Relaxed surfaces of SnIn3O6 (R-3)

Miller indices refer to the conventional cell with roughly a = 5.5 Å, c = 62.7 Å. A slab's termination, or an adsorbate's site, needn't be the most stable one. Unless it was free, the lattice is the bulk crystal's, which may come from another functional.

A (0001) slab (12 In, 24 O and 4 Sn atoms), relaxed in r2SCAN:
40
Lattice="5.4762 0 0 -2.7381 4.7425 0 0 0 33.2976" pbc="T T F"
Sn 0 0 7.172
O -0.909 1.582 8.274
O 1.823 3.164 8.274
O -0.914 4.739 8.274
Sn 0 3.162 9.146
In 2.738 1.581 9.45
O 0.851 1.797 10.574
O -1.608 3.107 10.574
O 0.756 4.582 10.574
In 0 0 11.376
In 0 3.162 12.196
O 1.608 0.01 12.987
O 4.663 1.388 12.987
O 1.943 3.345 12.987
In 2.738 1.581 13.856
In 0 0 14.546
O 3.546 0.169 15.423
O 1.111 1.587 15.423
O 3.557 2.986 15.423
In 0 3.162 16.32
In 2.738 1.581 16.977
O -0.819 1.756 17.875
O 1.627 3.155 17.875
O -0.808 4.574 17.875
In 0 0 18.751
In 0 3.162 19.441
O 0.795 1.398 20.31
O -1.925 3.355 20.31
O 1.13 4.732 20.31
In 2.738 1.581 21.102
In 0 0 21.922
O 1.982 0.161 22.723
O 4.346 1.636 22.723
O 1.887 2.946 22.723
In 0 3.162 23.848
Sn 2.738 1.581 24.151
O 3.652 0.003 25.024
O 0.915 1.578 25.024
O 3.647 3.161 25.024
Sn 0 0 26.126
